Relaxed point defects in Bi2SO6 (C2/c)

Each is one defect in a periodic cell, named by the atoms that it adds and removes. Nearby atoms may have rearranged, and its site needn't be the most stable one. Unless it was free, the lattice is the bulk crystal's, which may come from another functional.

One interstitial H atom (Bi20HO60S10, charge +1), loosely relaxed in r2SCAN:
91
Lattice="-7.113 6.3447 -0.0124 -4.7533 -6.3447 -7.8554 -2.3596 -8.4596 7.843" pbc="T T T"
O -5.055 -5.304 -7.061
O -8.63 -2.04 -6.922
O -6.514 -3.641 -6.145
S -5.297 -4.444 -5.881
O -11.235 -1.508 -5.613
O -9.133 -4.167 -4.915
O -9.189 0.102 -4.885
O -5.527 -5.309 -4.706
O -12.677 -3.194 -4.717
Bi -8.099 -6.393 -4.603
Bi -8.07 -2.221 -4.637
Bi -10.842 -0.242 -3.411
Bi -10.835 -4.245 -3.295
Bi -3.736 -1.941 -3.3
O -6.252 -7.399 -3.16
O -6.294 -3.156 -3.154
O -6.267 1.081 -3.156
O -9.803 -6.441 -3.019
O -9.786 -2.238 -3.018
O -3.058 -4.331 -2.783
H -3.997 -4.37 -2.381
O -7.695 -9.062 -2.217
O -7.726 -4.848 -2.24
O -7.736 -0.575 -2.236
O -7.746 3.631 -2.219
S -6.484 -12.47 -1.956
S -6.492 -8.247 -1.968
S -6.559 -3.991 -1.966
S -6.524 0.223 -1.983
O -5.29 -9.061 -1.706
O -12.399 -6.949 -1.699
O -5.347 -4.797 -1.676
O -5.33 -0.611 -1.72
O -10.356 -8.59 -0.996
O -10.352 -4.358 -0.995
O -3.212 -2.173 -0.925
O -10.353 -0.106 -0.943
O -6.725 -11.603 -0.783
O -6.725 -7.368 -0.804
O -6.822 -3.124 -0.807
O -6.747 1.084 -0.8
Bi -9.273 -10.539 -0.691
Bi -9.267 -6.303 -0.713
Bi -2.147 0.049 -0.66
Bi -2.154 -4.188 -0.575
Bi -9.281 -2.056 -0.65
Bi -12.031 -8.539 0.582
Bi -4.913 -6.365 0.64
Bi -12.018 -4.238 0.64
Bi -4.89 -2.115 0.633
Bi -4.92 2.062 0.617
O -7.539 -5.28 0.727
O -7.486 -9.471 0.777
O -7.478 -1.057 0.758
O -7.419 3.163 0.789
O -3.854 0.078 0.937
O -3.889 -8.349 0.965
O -10.904 -6.2 0.979
O -3.83 -4.106 0.959
O -8.908 -3.536 1.637
O -8.951 -7.84 1.735
O -1.76 -1.511 1.706
O -8.883 0.638 1.698
S -7.78 -4.444 1.922
S -7.69 -0.2 1.943
S -7.718 -8.638 1.967
S -7.686 4.01 1.968
O -6.474 -12.06 2.211
O -6.543 -7.795 2.23
O -6.48 0.604 2.193
O -6.544 -3.734 2.273
O -4.41 -2.018 2.939
O -4.398 -10.426 2.973
O -4.386 -6.228 2.967
O -8.158 -5.339 3.046
O -7.937 -9.521 3.134
Bi -10.411 -6.394 3.13
O -7.927 -1.063 3.118
Bi -10.441 -2.106 3.235
Bi -3.341 -4.26 3.28
Bi -6.092 -2.087 4.548
Bi -6.095 -6.294 4.574
O -8.637 -3.174 4.689
O -8.593 1.075 4.706
O -5.05 -8.471 4.868
O -5.034 -4.32 4.885
O -2.929 -6.941 5.636
S -8.886 -4.037 5.863
O -7.696 -4.872 6.117
O -5.595 -6.447 6.849
O -9.09 -3.168 7.05

One interstitial H atom (Bi20HO60S10, charge -1), loosely relaxed in r2SCAN:
91
Lattice="-7.113 6.3447 -0.0124 -4.7533 -6.3447 -7.8554 -2.3596 -8.4596 7.843" pbc="T T T"
O -5.144 -5.348 -7.088
O -8.621 -1.998 -6.873
O -6.542 -3.615 -6.206
S -5.395 -4.493 -5.908
O -11.282 -1.423 -5.651
O -9.057 -4.124 -4.865
O -9.188 0.098 -4.889
O -5.703 -5.348 -4.748
O -12.628 -3.172 -4.737
Bi -8.122 -6.386 -4.601
Bi -8.098 -2.132 -4.573
Bi -10.817 -4.134 -3.254
Bi -3.72 -2.128 -3.295
Bi -10.822 -0.054 -3.281
O -6.305 -7.407 -3.177
O -6.162 1.039 -3.156
O -6.261 -3.179 -3.101
O -9.841 -2.145 -3.124
O -9.777 -6.519 -2.966
O -9.761 1.95 -2.943
O -7.748 -9.082 -2.259
O -7.666 3.59 -2.295
O -7.748 -4.82 -2.192
O -7.683 -0.543 -2.185
S -6.588 -12.508 -2.036
S -6.534 -8.284 -2.013
S -6.447 0.217 -1.959
S -6.535 -4.026 -1.923
O -5.348 -9.128 -1.787
O -12.486 -6.925 -1.718
O -5.36 -4.881 -1.651
O -5.284 -0.651 -1.678
O -10.369 -8.563 -0.982
O -10.423 -4.449 -0.982
O -3.159 -2.251 -0.982
O -6.953 -11.664 -0.876
O -10.366 -0.121 -0.929
O -6.747 -7.438 -0.822
O -6.638 1.13 -0.809
Bi -9.3 -10.556 -0.688
Bi -9.335 -6.358 -0.704
O -6.751 -3.157 -0.747
Bi -2.152 0.002 -0.717
Bi -9.248 2.116 -0.691
Bi -9.309 -2.004 -0.294
Bi -12.04 -8.494 0.644
Bi -4.994 -6.369 0.586
Bi -12.124 -4.375 0.574
Bi -4.865 -2.164 0.613
Bi -4.857 2.082 0.673
O -7.418 -9.556 0.781
O -7.405 -5.351 0.771
O -7.151 -0.956 0.811
O -7.354 3.184 0.763
O -4.222 -8.62 0.855
O -3.854 -4.199 0.912
O -3.814 0.089 0.919
O -10.963 -6.358 0.97
H -9.441 -1.22 1.41
O -8.918 -7.957 1.729
O -8.899 -3.713 1.66
O -1.8 -1.576 1.666
O -8.581 0.787 1.708
S -7.672 -4.494 1.943
S -7.668 4.028 1.932
S -7.676 -8.708 1.967
S -7.449 -0.102 1.982
O -6.53 -12.19 2.24
O -6.53 -7.823 2.219
O -6.507 -3.637 2.203
O -6.233 0.688 2.29
O -4.364 -6.289 2.882
O -11.554 -4.23 2.889
O -4.411 -2.053 2.932
O -7.848 -9.592 3.139
O -7.916 -5.346 3.116
Bi -10.494 -2.159 3.078
O -7.735 -0.968 3.143
Bi -10.472 -6.405 3.243
Bi -3.334 -4.291 3.222
Bi -6.076 -2.112 4.546
Bi -6.055 -6.364 4.557
O -8.638 -3.153 4.611
O -1.56 -5.278 4.668
O -5.088 -8.593 4.823
O -4.981 -4.381 4.838
O -2.979 -7.032 5.487
S -8.854 -4.006 5.797
O -7.628 -4.783 6.073
O -5.551 -6.446 6.84
O -9.128 -3.144 6.965

One interstitial H atom (Bi20HO60S10, atomic moments summing to 0.7 μB), loosely relaxed in r2SCAN:
91
Lattice="-7.113 6.3447 -0.0124 -4.7533 -6.3447 -7.8554 -2.3596 -8.4596 7.843" pbc="T T T"
O -5.122 -5.324 -7.085
O -8.602 -2.017 -6.893
O -6.53 -3.618 -6.168
S -5.352 -4.468 -5.902
O -11.242 -1.499 -5.649
O -9.124 -4.12 -4.888
O -9.155 0.077 -4.899
O -5.616 -5.33 -4.732
O -12.651 -3.198 -4.732
Bi -8.099 -6.406 -4.604
Bi -8.081 -2.155 -4.603
Bi -10.83 -4.209 -3.298
Bi -3.727 -2.121 -3.284
Bi -10.839 0.011 -3.297
O -6.283 -7.41 -3.169
O -6.242 1.042 -3.157
O -6.251 -3.174 -3.145
O -9.785 -6.476 -2.981
O -9.788 -2.22 -2.973
O -9.786 1.983 -2.98
O -7.687 3.587 -2.253
O -7.728 -9.083 -2.248
O -7.712 -4.844 -2.242
O -7.692 -0.608 -2.201
S -6.527 -12.504 -2.002
S -6.519 -8.276 -1.995
S -6.51 -4.034 -1.973
S -6.477 0.197 -1.968
O -5.328 -9.106 -1.747
O -12.429 -6.95 -1.728
O -5.32 -4.862 -1.698
O -5.286 -0.636 -1.711
O -10.337 -8.569 -0.974
O -10.333 -4.35 -0.982
O -3.195 -2.25 -0.98
O -10.362 -0.137 -0.998
O -6.816 -11.649 -0.832
O -6.75 -7.413 -0.816
O -6.755 -3.169 -0.798
O -6.69 1.08 -0.801
Bi -9.271 -10.549 -0.681
Bi -9.285 -6.337 -0.682
Bi -9.277 -2.101 -0.685
Bi -2.159 0.019 -0.668
Bi -9.263 2.124 -0.684
Bi -12.015 -8.506 0.638
Bi -4.961 -6.395 0.612
Bi -12.047 -4.315 0.616
Bi -4.894 -2.18 0.636
Bi -4.888 2.061 0.651
O -7.422 -9.55 0.767
O -7.43 -5.323 0.764
O -7.295 -1.042 0.795
O -7.414 3.153 0.764
O -4.026 -8.49 0.87
O -10.954 -6.29 0.939
O -3.848 -4.184 0.928
O -3.84 0.079 0.937
H -9.749 -1.096 1.298
O -8.892 -7.896 1.684
O -8.871 -3.636 1.671
O -1.774 -1.541 1.691
O -8.735 0.674 1.693
S -7.679 -8.694 1.946
S -7.677 -4.458 1.94
S -7.673 4.006 1.942
S -7.562 -0.182 1.962
O -6.495 -12.139 2.211
O -6.5 -7.853 2.211
O -6.475 -3.645 2.205
O -6.365 0.638 2.251
O -4.393 -6.27 2.929
O -11.518 -4.18 2.926
O -4.404 -2.038 2.945
O -7.905 -9.566 3.118
O -7.926 -5.319 3.115
O -7.827 -1.041 3.134
Bi -10.457 -6.417 3.239
Bi -3.34 -4.294 3.244
Bi -10.481 -2.2 3.252
Bi -6.074 -6.332 4.555
Bi -6.076 -2.098 4.562
O -1.526 -5.29 4.684
O -8.649 -3.165 4.663
O -5.032 -8.597 4.852
O -5.011 -4.367 4.861
O -2.948 -7.005 5.564
S -8.865 -4.028 5.848
O -7.645 -4.818 6.103
O -5.564 -6.457 6.862
O -9.117 -3.165 7.019

One interstitial Zn atom (Bi20O60S10Zn, charge +2), loosely relaxed in r2SCAN:
91
Lattice="-7.113 6.3447 -0.0124 -4.7533 -6.3447 -7.8554 -2.3596 -8.4596 7.843" pbc="T T T"
O -5.11 -5.284 -7.011
O -8.577 -2.206 -6.864
O -6.657 -3.728 -6.052
S -5.458 -4.502 -5.764
O -11.221 -1.527 -5.656
O -9.118 0.046 -4.902
O -9.176 -4.161 -4.834
O -5.654 -5.42 -4.655
O -12.639 -3.192 -4.713
Bi -8.156 -6.418 -4.54
Bi -8.06 -2.22 -4.498
Bi -10.818 -4.17 -3.285
Bi -3.735 -2.042 -3.327
O -6.238 -3.208 -3.156
Bi -10.809 -0.005 -3.245
O -6.318 1.091 -3.191
O -6.353 -7.426 -3.144
O -9.772 -2.199 -2.953
O -9.769 1.995 -3.02
O -9.813 -6.483 -2.918
O -7.686 -0.647 -2.277
O -7.724 3.628 -2.251
O -7.737 -9.153 -2.233
O -7.717 -4.852 -2.227
S -6.508 -4.052 -1.968
S -6.516 0.224 -2.014
S -6.597 -8.252 -1.95
O -12.497 -6.938 -1.754
O -5.298 -0.562 -1.753
O -5.32 -4.878 -1.686
O -5.353 -9.003 -1.639
O -10.362 -8.661 -0.955
O -3.254 -2.184 -1
O -10.269 -0.036 -1.004
O -6.813 -11.603 -0.914
O -10.265 -4.213 -0.924
Bi -9.261 -10.577 -0.775
O -6.914 -7.386 -0.801
O -6.748 -3.158 -0.813
O -6.8 1.067 -0.835
Bi -2.156 -4.164 -0.709
Bi -9.147 -1.997 -0.697
Bi -2.265 -0.045 -0.681
Bi -9.304 -6.275 -0.645
Zn -12.913 -6.341 0.394
Bi -4.737 -10.097 0.63
Bi -4.918 -6.249 0.624
Bi -4.954 -2.148 0.642
Bi -4.941 1.991 0.65
O -7.527 -9.595 0.746
Bi -11.979 -8.884 0.722
O -7.457 -5.288 0.768
O -7.356 -1.058 0.799
O -7.428 3.127 0.777
O -3.757 -8.234 0.943
O -11.102 -6.166 0.908
O -3.898 -4.162 0.916
O -3.899 0.031 0.944
O -8.905 -7.843 1.649
O -8.888 -3.585 1.678
O -1.763 -1.541 1.706
O -8.863 0.594 1.667
S -7.727 -8.696 1.904
S -7.71 -4.427 1.949
S -7.679 3.988 1.947
S -7.664 -0.2 1.972
O -6.491 -7.922 2.132
O -6.495 -3.632 2.224
O -6.615 -12.113 2.305
O -6.478 0.627 2.269
O -4.396 -10.374 2.918
O -4.447 -6.208 2.896
O -4.443 -2.042 2.963
O -7.974 -9.531 3.105
O -7.976 -5.294 3.117
O -7.921 -1.075 3.138
Bi -10.483 -6.379 3.211
Bi -3.395 -4.233 3.198
Bi -10.427 -2.079 3.308
Bi -6.139 -6.317 4.543
Bi -6.109 -2.135 4.573
O -8.617 1.102 4.59
O -8.654 -3.131 4.706
O -5.06 -4.353 4.84
O -5.051 -8.545 4.862
O -2.999 -6.918 5.472
S -1.803 -6.115 5.723
S -8.888 -4.015 5.871
O -7.684 -4.826 6.127
O -5.657 -6.517 6.842
O -9.129 -3.165 7.061

One interstitial Zn atom (Bi20O60S10Zn), loosely relaxed in r2SCAN:
91
Lattice="-7.113 6.3447 -0.0124 -4.7533 -6.3447 -7.8554 -2.3596 -8.4596 7.843" pbc="T T T"
O -5.343 -5.327 -7.121
O -8.529 -2.099 -6.922
O -6.454 -3.467 -6.11
S -5.433 -4.49 -5.92
O -11.278 -1.534 -5.666
O -9.17 -4.053 -4.908
O -5.628 -9.515 -4.676
O -5.711 -5.314 -4.74
O -9.119 0.169 -4.676
Bi -8.121 -6.331 -4.565
Bi -8.144 -2.019 -4.634
Bi -10.839 -4.153 -3.284
Bi -3.737 -2.078 -3.254
O -6.369 -7.354 -3.162
Bi -3.76 -6.32 -3.206
O -6.185 -3.135 -3.123
O -6.278 1.04 -3.117
O -9.777 -6.393 -2.97
O -9.791 -2.172 -2.98
O -2.807 -4.317 -2.94
O -8.032 3.524 -2.4
O -7.621 -9.184 -2.265
O -7.713 -4.757 -2.245
O -7.676 -0.68 -2.217
S -6.488 -12.479 -1.991
S -6.535 -8.232 -1.99
S -6.489 -3.987 -1.961
S -6.529 0.193 -1.925
O -12.382 -6.937 -1.784
O -5.262 -8.922 -1.709
O -5.341 -4.859 -1.653
O -5.299 -0.57 -1.638
O -9.931 -8.414 -1.021
O -10.323 -4.21 -0.989
O -10.326 -0.086 -0.988
O -3.312 -2.232 -0.938
O -7.202 5.144 -0.906
O -6.714 -11.652 -0.785
O -6.865 -7.39 -0.818
O -6.735 -3.121 -0.781
O -6.844 1.05 -0.775
Bi -9.109 -10.609 -0.684
Bi -9.247 -2.075 -0.696
Bi -9.225 -6.27 -0.614
Bi -2.252 -4.224 -0.642
Bi -2.302 0.016 -0.636
Bi -11.976 -9.037 -0.308
Bi -11.935 -4.093 0.632
Bi -4.942 -6.366 0.667
Bi -4.958 -2.146 0.667
Bi -4.961 2.116 0.701
O -7.455 -9.511 0.782
O -7.326 -5.274 0.815
O -7.394 -1.078 0.833
O -7.512 3.097 0.818
O -3.832 -8.356 0.947
O -3.93 -4.171 0.962
O -3.941 0.132 0.995
O -10.825 -5.99 1.066
Zn -12.197 -7.387 1.524
O -8.854 -7.797 1.735
O -8.835 -3.606 1.662
O -1.822 -1.524 1.699
O -8.914 0.542 1.725
S -7.677 -8.648 1.962
S -7.653 -4.416 1.977
S -7.681 -0.224 2.005
S -7.731 4.008 1.965
O -6.439 -12.325 2.142
O -6.453 -7.856 2.205
O -6.47 -3.599 2.306
O -6.521 0.646 2.271
O -4.415 -10.411 2.972
O -4.445 -6.225 2.951
O -4.368 -2.02 3.007
O -7.909 -9.516 3.135
O -7.944 -5.298 3.132
O -7.896 -1.09 3.182
Bi -3.383 -8.424 3.289
Bi -3.334 -4.265 3.261
Bi -10.346 -6.273 3.431
Bi -6.089 -6.314 4.6
O -8.854 -3.263 4.645
Bi -5.987 -2.078 4.573
O -1.511 -5.248 4.709
O -5.08 -8.5 4.858
O -4.998 -4.351 4.908
O -2.926 -6.961 5.611
S -9.181 -4.143 5.774
O -8.071 -5.038 6.072
O -5.62 -6.395 6.885

One interstitial Zn atom (Bi20O60S10Zn, charge +1, atomic moments summing to 0.8 μB), loosely relaxed in r2SCAN:
91
Lattice="-7.113 6.3447 -0.0124 -4.7533 -6.3447 -7.8554 -2.3596 -8.4596 7.843" pbc="T T T"
O -5.26 -5.32 -7.088
O -8.531 -2.115 -6.924
O -6.563 -3.545 -6.138
S -5.486 -4.494 -5.895
O -11.235 -1.466 -5.723
O -9.162 -4.072 -4.876
O -5.749 -5.337 -4.73
O -12.615 -3.152 -4.699
O -9.138 0.2 -4.69
Bi -8.134 -6.385 -4.557
Bi -8.13 -2.065 -4.601
Bi -10.84 -4.149 -3.29
Bi -3.738 -2.085 -3.277
O -6.367 -7.393 -3.158
Bi -3.743 -6.296 -3.179
O -6.305 -3.156 -3.154
O -6.229 1.072 -3.107
O -9.809 -6.471 -2.964
O -9.796 -2.156 -2.967
O -2.745 -4.292 -2.914
O -7.828 3.461 -2.381
O -7.666 -9.178 -2.239
O -7.756 -4.821 -2.221
O -7.672 -0.622 -2.221
S -6.463 -12.498 -1.975
S -6.552 -8.249 -1.972
S -6.549 -4.008 -1.973
S -6.496 0.208 -1.924
O -12.416 -7.044 -1.754
O -5.291 -8.966 -1.689
O -5.362 -4.835 -1.694
O -5.288 -0.587 -1.651
O -10.145 -8.593 -1.037
O -10.31 -4.24 -0.965
O -3.258 -2.214 -0.958
O -10.321 -0.062 -0.973
O -6.65 -11.665 -0.765
O -6.867 -7.393 -0.811
O -6.782 -3.135 -0.798
O -6.782 1.078 -0.773
Bi -9.129 -10.638 -0.717
Bi -9.229 -2.054 -0.681
Bi -2.296 0.024 -0.653
Bi -9.284 -6.286 -0.64
Bi -2.217 -4.203 -0.623
Bi -12.063 -9.031 -0.025
Bi -11.95 -4.059 0.61
Bi -4.951 -6.35 0.656
Bi -4.945 -2.159 0.653
Bi -4.941 2.057 0.707
O -7.491 -9.53 0.772
O -7.447 -5.293 0.77
O -7.395 -1.06 0.804
O -7.442 3.133 0.79
O -3.835 -8.32 0.936
O -10.884 -5.992 1.033
O -3.904 -4.165 0.958
O -3.929 0.087 0.995
O -8.888 -7.808 1.717
Zn -12.272 -7.173 1.715
O -8.874 -3.584 1.671
O -1.793 -1.544 1.714
O -8.885 0.58 1.713
S -7.708 -8.66 1.948
S -7.696 -4.419 1.936
S -7.673 4.028 1.946
S -7.669 -0.211 1.984
O -6.55 -12.217 2.226
O -6.481 -7.869 2.188
O -6.485 -3.631 2.216
O -6.491 0.634 2.261
O -4.427 -6.225 2.923
O -4.402 -10.426 2.999
O -4.393 -2.057 2.979
O -7.944 -9.521 3.128
O -7.951 -5.286 3.117
O -7.9 -1.085 3.152
Bi -3.38 -8.43 3.267
Bi -3.327 -4.274 3.255
Bi -10.276 -6.266 3.446
Bi -6.035 -2.103 4.526
Bi -6.078 -6.326 4.571
O -8.796 -3.216 4.613
O -8.547 1.073 4.719
O -5.069 -8.522 4.864
O -4.994 -4.374 4.872
O -2.948 -6.908 5.61
S -9.072 -4.079 5.761
O -7.856 -4.823 6.117
O -5.643 -6.421 6.859
O -9.531 -3.249 6.891

One interstitial B atom (BBi20O60S10, charge +3), loosely relaxed in r2SCAN:
91
Lattice="-7.113 6.3447 -0.0124 -4.7533 -6.3447 -7.8554 -2.3596 -8.4596 7.843" pbc="T T T"
O -4.879 -5.288 -7.072
O -8.593 -2.083 -6.928
O -6.57 -3.786 -6.252
S -5.371 -4.539 -5.933
O -11.176 -1.471 -5.672
O -9.188 -4.151 -4.948
O -9.048 -0.008 -4.787
Bi -8.103 -6.382 -4.679
O -5.522 -5.356 -4.747
O -12.623 -3.121 -4.716
Bi -8.095 -2.164 -4.596
Bi -10.827 -4.208 -3.425
O -6.371 -7.335 -3.21
Bi -10.763 -0.043 -3.225
O -6.314 -3.257 -3.131
Bi -3.857 -2.033 -3.098
O -6.176 1.022 -3.08
O -9.714 -6.459 -2.964
O -9.766 -2.222 -2.993
O -9.708 1.929 -2.931
O -7.722 -9.131 -2.325
O -7.656 3.621 -2.253
O -7.68 -0.635 -2.227
O -7.783 -4.846 -2.14
S -6.488 -12.467 -2.038
S -6.667 -8.158 -2.046
S -6.545 -4.049 -1.912
S -6.495 0.172 -1.899
O -5.369 -8.85 -1.695
O -12.404 -6.92 -1.734
O -5.369 -4.893 -1.643
O -5.312 -0.655 -1.609
O -10.333 -8.572 -1.024
O -10.396 -4.259 -1.031
O -6.818 -11.606 -0.881
O -7.03 -7.328 -0.884
O -3.203 -2.192 -0.901
O -10.254 -0.066 -0.946
Bi -9.229 -6.221 -0.815
O -6.762 -3.138 -0.773
O -6.772 1.049 -0.759
Bi -9.283 -10.552 -0.713
Bi -9.177 -2.034 -0.695
Bi -2.191 -0.01 -0.681
Bi -9.242 2.159 -0.643
Bi -4.99 -10.063 0.194
Bi -12.047 -8.609 0.619
Bi -4.881 -6.229 0.626
Bi -4.879 2.102 0.598
O -7.568 -9.501 0.733
Bi -4.952 -2.139 0.705
O -7.414 -5.296 0.78
O -7.477 -1.067 0.792
O -7.376 3.156 0.787
O -3.835 -8.306 0.904
O -3.878 0.076 0.906
O -3.9 -4.156 0.957
O -11.607 -6.228 1.384
O -8.861 0.718 1.632
O -8.942 -7.799 1.715
O -8.932 -3.677 1.695
O -1.711 -1.483 1.667
S -7.748 -8.651 1.941
S -7.626 4.049 1.932
S -7.702 -4.442 1.955
S -7.767 -0.208 1.962
B -5.27 -11.798 2.176
O -6.517 -7.882 2.167
O -6.528 -3.583 2.227
O -6.674 -11.925 2.314
O -6.523 0.479 2.35
O -4.756 -10.765 2.912
O -4.287 -6.288 2.929
O -4.359 -2.011 2.94
O -7.991 -9.527 3.108
O -7.904 -5.318 3.139
O -8.193 -1.083 3.086
Bi -3.326 -8.339 3.294
Bi -3.296 -4.224 3.268
Bi -10.274 -6.559 3.456
Bi -6.099 -6.26 4.561
Bi -6.084 -2.101 4.578
O -8.572 1.103 4.646
O -8.577 -3.138 4.694
O -5.058 -4.3 4.797
O -5.064 -8.629 4.903
O -2.911 -6.973 5.492
S -8.812 -4.022 5.848
O -7.615 -4.859 6.093
O -5.588 -6.475 6.814
O -9.04 -3.189 7.054

One interstitial B atom (BBi20O60S10, charge +1), loosely relaxed in r2SCAN:
91
Lattice="-7.113 6.3447 -0.0124 -4.7533 -6.3447 -7.8554 -2.3596 -8.4596 7.843" pbc="T T T"
O -4.977 -5.332 -7.032
O -8.669 -2.063 -6.945
O -6.47 -3.674 -6.159
S -5.24 -4.44 -5.889
O -11.165 -1.481 -5.62
O -9.126 -4.216 -4.919
O -9.241 0.262 -4.883
Bi -8.043 -6.452 -4.654
O -5.444 -5.274 -4.677
O -12.501 -3.254 -4.711
Bi -8.154 -2.212 -4.565
Bi -3.71 -6.22 -3.292
Bi -10.798 -4.308 -3.316
O -6.018 -7.471 -3.174
O -6.422 -3.177 -3.2
Bi -3.79 -2.029 -3.213
O -6.443 1.092 -3.144
O -9.684 -6.605 -3.034
O -9.766 -2.358 -2.96
O -2.7 -4.239 -2.888
O -7.63 -5.031 -2.287
O -7.588 -8.982 -2.204
O -7.82 -0.623 -2.198
O -7.712 3.691 -2.21
S -6.287 -8.314 -2.002
S -6.581 -4.036 -1.999
S -6.626 0.221 -1.963
S -6.548 -12.438 -1.908
O -5.185 -9.259 -1.733
O -12.468 -6.913 -1.662
O -5.285 -4.678 -1.699
O -5.411 -0.577 -1.743
O -10.37 -8.635 -1.077
O -10.113 -4.729 -0.999
O -3.233 -2.138 -0.951
Bi -8.945 -6.731 -0.88
O -6.954 -3.182 -0.858
O -10.301 -0.02 -0.877
O -6.833 -11.561 -0.757
O -6.389 -7.441 -0.807
O -6.845 1.075 -0.781
Bi -9.357 -10.618 -0.655
Bi -2.163 0.046 -0.674
Bi -2.153 -4.137 -0.618
Bi -9.297 -2.014 -0.626
B -10.883 -5.079 0.069
Bi -12.035 -8.519 0.607
Bi -4.933 2.041 0.637
O -7.996 -9.12 0.662
O -10.708 -6.277 0.662
Bi -4.876 -6.239 0.677
Bi -4.936 -2.147 0.659
O -7.561 -1.068 0.746
O -7.523 -5.339 0.764
O -7.323 3.157 0.79
Bi -5.386 -10.059 0.953
O -3.903 -8.252 1.041
O -3.834 -4.078 0.972
O -3.864 0.03 0.957
O -8.913 -3.592 1.678
O -8.886 0.685 1.705
O -1.702 -1.594 1.767
S -7.737 -4.447 1.916
S -7.74 -0.208 1.944
S -7.959 -8.513 2.017
O -9.138 -7.66 2.024
S -7.575 3.991 1.981
O -6.505 -3.652 2.147
O -6.422 -12.039 2.2
O -6.72 -7.749 2.232
O -6.484 0.524 2.186
O -4.391 -2.051 2.884
O -4.494 -10.352 3.042
O -8.043 -9.572 3.036
O -4.385 -6.229 3.017
O -7.97 -5.26 3.134
O -8.01 -1.067 3.109
Bi -3.349 -8.413 3.334
Bi -10.51 -6.27 3.315
Bi -3.313 -4.252 3.29
Bi -6.135 -6.288 4.549
Bi -6.115 -2.163 4.501
O -1.549 -5.259 4.746
O -8.594 -3.122 4.731
O -5.061 -4.298 4.828
O -5.089 -8.517 4.933
O -2.993 -6.929 5.667
S -8.838 -4.002 5.889
O -7.67 -4.87 6.118
O -5.626 -6.478 6.875
O -9.037 -3.158 7.088

One interstitial B atom (BBi20O60S10, charge +2, atomic moments summing to 0.8 μB), loosely relaxed in r2SCAN:
91
Lattice="-7.113 6.3447 -0.0124 -4.7533 -6.3447 -7.8554 -2.3596 -8.4596 7.843" pbc="T T T"
O -4.807 -5.256 -7.079
O -8.574 -2.066 -6.934
O -6.459 -3.717 -6.256
S -5.249 -4.463 -5.942
O -11.207 -1.478 -5.669
O -9.235 -4.092 -4.958
O -9.124 -0.045 -4.767
O -5.596 -9.439 -4.736
Bi -8.195 -6.329 -4.714
O -5.415 -5.269 -4.748
Bi -8.103 -2.161 -4.578
Bi -10.873 -4.156 -3.398
O -6.558 -7.195 -3.33
Bi -10.822 -0.072 -3.212
O -6.332 -3.264 -3.108
Bi -3.809 -2.118 -3.122
O -9.749 -6.43 -2.972
O -9.746 -2.232 -2.966
O -6.057 1 -3.025
O -9.792 1.904 -2.884
O -7.649 -9.157 -2.405
S -6.654 -8.102 -2.185
O -7.68 -0.581 -2.235
O -7.656 3.622 -2.217
O -7.838 -4.817 -2.119
S -6.484 -12.459 -2.015
O -5.281 -8.656 -2.019
S -6.574 -4.062 -1.896
S -6.447 0.145 -1.882
O -12.399 -6.908 -1.715
O -5.421 -4.935 -1.636
O -5.331 -0.764 -1.582
O -10.312 -8.554 -1.037
O -7.008 -7.365 -0.958
O -10.494 -4.263 -1.025
O -6.788 -11.572 -0.865
O -3.189 -2.231 -0.906
O -10.28 -0.111 -0.913
Bi -9.295 -6.21 -0.805
Bi -9.302 -10.545 -0.704
O -6.77 -3.158 -0.745
Bi -2.199 -0.011 -0.686
O -6.714 1.012 -0.723
Bi -9.207 -2.082 -0.647
Bi -9.255 2.11 -0.625
Bi -5.161 -9.967 0.177
Bi -4.902 2.126 0.567
Bi -12.027 -8.574 0.672
Bi -4.886 -6.264 0.66
Bi -4.945 -2.147 0.674
O -7.667 -9.527 0.768
O -7.447 -5.339 0.783
O -7.484 -1.092 0.799
O -3.922 0.079 0.832
O -7.403 3.162 0.772
O -3.897 -4.188 0.94
O -3.796 -8.307 1
O -11.384 -6.281 1.455
O -1.726 -1.438 1.616
O -8.857 0.699 1.646
O -8.909 -3.665 1.686
O -8.968 -7.814 1.796
S -7.668 4.068 1.906
S -7.787 -8.68 1.985
B -12.186 -5.295 1.989
S -7.71 -4.477 1.956
S -7.763 -0.228 1.97
O -6.529 -7.937 2.156
O -6.512 -3.653 2.23
O -6.515 -11.884 2.257
O -6.52 0.462 2.349
O -4.286 -6.318 2.949
O -4.377 -1.993 2.935
O -4.563 -10.805 3.017
O -7.951 -5.342 3.138
O -8.186 -1.103 3.095
O -7.985 -9.556 3.154
Bi -3.317 -4.235 3.28
Bi -10.435 -2.083 3.257
Bi -10.329 -6.587 3.504
Bi -6.095 -6.291 4.554
Bi -6.094 -2.105 4.575
O -8.555 -3.161 4.714
O -8.581 1.097 4.653
O -5.069 -4.29 4.794
O -5.093 -8.645 4.918
O -2.913 -6.954 5.548
S -8.809 -4.028 5.878
O -7.618 -4.875 6.126
O -5.587 -6.471 6.805
O -9.024 -3.178 7.069
